Relaxed surfaces of FeCo5Ga6 (Immm)

Miller indices refer to the conventional cell with roughly a = 4.1 Å, b = 5.8 Å, c = 12.2 Å. A slab's termination, or an adsorbate's site, needn't be the most stable one. Unless it was free, the lattice is the bulk crystal's, which may come from another functional.

A (001) slab (10 Co, 2 Fe and 12 Ga atoms, net moment 0.7 μB), relaxed in r2SCAN with the first 8 atoms held:
24
Lattice="3.9989 0 0 0 5.8813 0 0 0 24.148" pbc="T T F"
Co 1.999 0 11.077
Ga 0 1.466 11.077
Fe 1.999 2.941 11.077
Ga 0 4.416 11.077
Co 0 0 13.082
Ga 1.999 1.468 13.071
Co 0 2.941 13.105
Ga 1.999 4.413 13.071
Ga 0 1.516 6.935
Ga 0 4.365 6.935
Co 1.999 0 7.087
Co 1.999 2.941 7.101
Ga 1.999 1.474 9.045
Ga 1.999 4.408 9.045
Co 0 0 9.088
Co 0 2.941 9.131
Co 1.999 2.941 15.037
Co 1.999 0 15.081
Ga 0 1.476 15.083
Ga 0 4.405 15.083
Co 0 2.941 17.035
Fe 0 0 17.203
Ga 1.999 1.524 17.21
Ga 1.999 4.357 17.21

A (100) slab (30 Co, 6 Fe and 36 Ga atoms), relaxed in r2SCAN:
72
Lattice="5.8813 0 0 0 12.0011 0 0 0 24.1373" pbc="T T F"
Ga 1.577 0 6.904
Ga 4.304 0 6.904
Ga 1.421 3.982 6.917
Ga 4.46 3.982 6.917
Ga 1.421 8.019 6.917
Ga 4.46 8.019 6.917
Fe 2.941 6.001 7.01
Co 0 1.913 7.122
Co 2.941 2.046 7.076
Co 0 6.001 7.125
Co 2.941 9.955 7.076
Co 0 10.088 7.122
Ga 1.537 2.022 9.049
Ga 4.345 2.022 9.049
Ga 1.537 9.979 9.049
Ga 4.345 9.979 9.049
Fe 0 0 9.087
Co 2.941 0 9.119
Co 0 3.963 9.077
Co 2.941 4.066 9.09
Ga 1.414 6.001 9.069
Ga 4.467 6.001 9.069
Co 2.941 7.935 9.09
Co 0 8.038 9.077
Ga 1.52 0 11.07
Ga 4.361 0 11.07
Co 0 1.978 11.052
Co 2.941 2.03 11.087
Ga 1.447 3.992 11.06
Ga 4.434 3.992 11.06
Co 0 6.001 11.085
Fe 2.941 6.001 11.084
Ga 1.447 8.009 11.06
Ga 4.434 8.009 11.06
Co 0 10.023 11.052
Co 2.941 9.971 11.087
Co 0 3.971 13.05
Co 0 8.031 13.05
Fe 0 0 13.053
Co 2.941 0 13.052
Ga 1.493 2.008 13.078
Ga 4.388 2.008 13.078
Co 2.941 4.022 13.085
Ga 1.42 6.001 13.067
Ga 4.461 6.001 13.067
Co 2.941 7.979 13.085
Ga 1.493 9.993 13.078
Ga 4.388 9.993 13.078
Co 0 1.935 15.048
Co 0 6.001 15.018
Co 0 10.067 15.048
Ga 1.527 0 15.068
Ga 4.355 0 15.068
Co 2.941 2.038 15.061
Ga 1.404 3.978 15.088
Ga 4.477 3.978 15.088
Fe 2.941 6.001 15.051
Ga 1.404 8.023 15.088
Ga 4.477 8.023 15.088
Co 2.941 9.963 15.061
Co 2.941 0 17.012
Co 2.941 4.088 17.015
Co 2.941 7.913 17.015
Fe 0 0 17.128
Co 0 3.955 17.062
Co 0 8.047 17.062
Ga 1.52 2.019 17.221
Ga 4.362 2.019 17.221
Ga 1.364 6.001 17.233
Ga 4.518 6.001 17.233
Ga 1.52 9.982 17.221
Ga 4.362 9.982 17.221

A (112) slab (40 Co, 8 Fe and 48 Ga atoms), relaxed in r2SCAN with the first 36 atoms held:
96
Lattice="7.112 0 0 -2.615 13.7029 0 0 0 25.488" pbc="T T F"
Ga 3.827 1.665 10.688
Ga 2.519 8.517 10.688
Co 2.615 3.819 10.934
Co 1.307 10.67 10.934
Ga 1.397 5.973 11.175
Ga 0.09 12.824 11.175
Co 1.491 1.265 11.414
Co 0.183 8.116 11.414
Ga 0.277 3.409 11.653
Ga -1.031 10.26 11.653
Co -0.941 5.563 11.895
Co -2.249 12.414 11.895
Ga 6.267 0.865 12.141
Ga 4.959 7.716 12.141
Co 5.047 3.041 12.393
Co 3.739 9.892 12.393
Ga 3.833 5.173 12.626
Ga 2.525 12.025 12.626
Fe 3.922 0.467 12.862
Fe 2.615 7.318 12.862
Ga 2.705 2.612 13.099
Ga 1.397 9.464 13.099
Co 1.491 4.745 13.332
Co 0.183 11.596 13.332
Ga 1.578 0.069 13.584
Ga 0.271 6.921 13.584
Co 0.366 2.223 13.83
Co -0.941 9.074 13.83
Ga 6.261 4.376 14.072
Ga 4.953 11.228 14.072
Co 5.047 6.52 14.311
Co 3.739 13.372 14.311
Ga 5.14 1.813 14.55
Ga 3.833 8.664 14.55
Co 3.922 3.967 14.791
Co 2.615 10.818 14.791
Fe 0.941 3.626 7.24
Fe -0.367 10.477 7.24
Ga -0.02 5.979 7.286
Ga -1.327 12.831 7.286
Ga 5.687 3.305 7.461
Ga 4.379 10.156 7.461
Co 0.038 1.239 7.778
Co -1.269 8.091 7.778
Ga 4.761 0.744 8.01
Ga 3.454 7.595 8.01
Co 4.839 5.52 8.105
Co 3.531 12.371 8.105
Co 3.675 2.927 8.588
Ga 2.545 5.082 8.639
Co 2.367 9.778 8.588
Ga 1.237 11.933 8.639
Co 2.622 0.313 8.988
Co 1.314 7.164 8.988
Ga 1.484 2.416 9.297
Ga 0.177 9.268 9.297
Co 0.223 4.577 9.458
Co -1.085 11.428 9.458
Fe 6.183 2.046 9.814
Ga -0.993 6.701 9.777
Fe 4.875 8.897 9.814
Ga -2.3 13.552 9.777
Ga 4.959 4.239 10.179
Ga 3.652 11.09 10.179
Co 3.728 6.39 10.467
Co 2.421 13.242 10.467
Ga 2.75 6.123 15.076
Ga 1.443 12.974 15.076
Co 2.834 1.396 15.277
Co 1.527 8.248 15.277
Ga 1.592 3.532 15.5
Ga 0.285 10.384 15.5
Ga 0.442 1.068 15.898
Fe 0.347 5.73 15.894
Ga -0.865 7.92 15.898
Fe -0.96 12.581 15.894
Co 6.322 3.174 16.219
Co 5.014 10.025 16.219
Ga 5.073 5.273 16.639
Ga 3.765 12.124 16.639
Co 5.291 0.606 16.776
Co 3.984 7.457 16.776
Ga 4.061 2.745 17.144
Ga 2.754 9.597 17.144
Co 2.784 4.853 17.158
Co 1.477 11.705 17.158
Co 1.728 2.3 17.581
Co 0.42 9.152 17.581
Ga 3.121 0.252 17.701
Ga 1.814 7.103 17.701
Co -0.518 6.661 17.91
Co -1.825 13.512 17.91
Ga 0.556 4.369 18.046
Ga -0.752 11.221 18.046
Ga 6.613 1.846 18.339
Ga 5.305 8.698 18.339

A (110) slab (40 Co, 8 Fe and 48 Ga atoms), relaxed in r2SCAN:
96
Lattice="7.112 0 0 0 12.0011 0 0 0 27.3676" pbc="T T F"
Co 1.141 6.001 7.32
Co 0.87 1.936 7.382
Co 0.87 10.065 7.382
Ga 5.622 2.056 7.711
Ga 2.374 3.912 7.662
Ga 2.374 8.089 7.662
Ga 5.622 9.945 7.711
Ga 2.437 0 7.773
Ga 5.801 6.001 7.794
Fe 7.108 0 8.577
Co 7.099 3.954 8.629
Fe 3.373 6.001 8.639
Co 7.099 8.047 8.629
Co 3.438 2.026 8.694
Co 3.438 9.975 8.694
Ga 4.66 0 9.301
Ga 4.729 3.968 9.426
Ga 4.729 8.033 9.426
Ga 1.08 6.001 9.649
Ga 1.214 2.03 9.689
Ga 1.214 9.971 9.689
Co 5.919 1.953 10.335
Co 5.84 6.001 10.315
Co 5.919 10.048 10.335
Co 2.394 0 10.392
Co 2.398 4.055 10.391
Co 2.398 7.946 10.391
Ga 3.597 2.014 11.149
Ga 0.008 3.99 11.138
Ga 0.008 8.011 11.138
Ga 3.597 9.987 11.149
Ga 0.078 0 11.186
Ga 3.631 6.001 11.238
Fe 4.84 0 11.994
Co 4.837 3.975 12.013
Co 4.837 8.026 12.013
Co 1.281 2.019 12.083
Fe 1.254 6.001 12.092
Co 1.281 9.982 12.083
Ga 2.494 0 12.813
Ga 6 6.001 12.804
Ga 6.076 2.01 12.861
Ga 2.537 3.989 12.851
Ga 2.537 8.012 12.851
Ga 6.076 9.991 12.861
Co 0.182 0 13.661
Co 3.746 1.975 13.694
Co 0.176 4.025 13.674
Co 3.74 6.001 13.706
Co 0.176 7.976 13.674
Co 3.746 10.026 13.694
Ga 1.385 2.011 14.517
Ga 4.958 3.99 14.507
Ga 4.958 8.011 14.507
Ga 1.385 9.99 14.517
Ga 5.034 0 14.563
Ga 1.428 6.001 14.554
Fe 2.669 0 15.275
Co 2.641 3.981 15.284
Co 2.641 8.02 15.284
Co 6.197 2.026 15.355
Fe 6.195 6.001 15.374
Co 6.197 9.976 15.355
Ga 0.292 0 16.129
Ga 3.914 2.01 16.23
Ga 0.325 3.987 16.218
Ga 3.845 6.001 16.182
Ga 0.325 8.015 16.218
Ga 3.914 9.991 16.23
Co 1.525 1.946 16.977
Co 5.115 4.047 17.033
Co 1.527 6.001 16.975
Co 5.115 7.954 17.033
Co 1.525 10.055 16.977
Co 5.194 0 17.053
Ga 2.841 0 17.718
Ga 2.709 3.971 17.677
Ga 2.709 8.03 17.677
Ga 6.305 2.032 17.942
Ga 6.305 9.969 17.942
Ga 6.375 6.001 18.067
Fe 0.549 0 18.729
Co 3.934 2.048 18.74
Co 0.486 3.974 18.674
Co 0.486 8.027 18.674
Co 3.934 9.953 18.74
Fe 3.926 6.001 18.788
Ga 5.234 0 19.575
Ga 1.488 6.001 19.594
Ga 1.546 2.087 19.706
Ga 5.415 3.945 19.657
Ga 5.415 8.056 19.657
Ga 1.546 9.915 19.706
Co 2.782 0 20.047
Co 3.055 4.061 19.984
Co 3.055 7.94 19.984
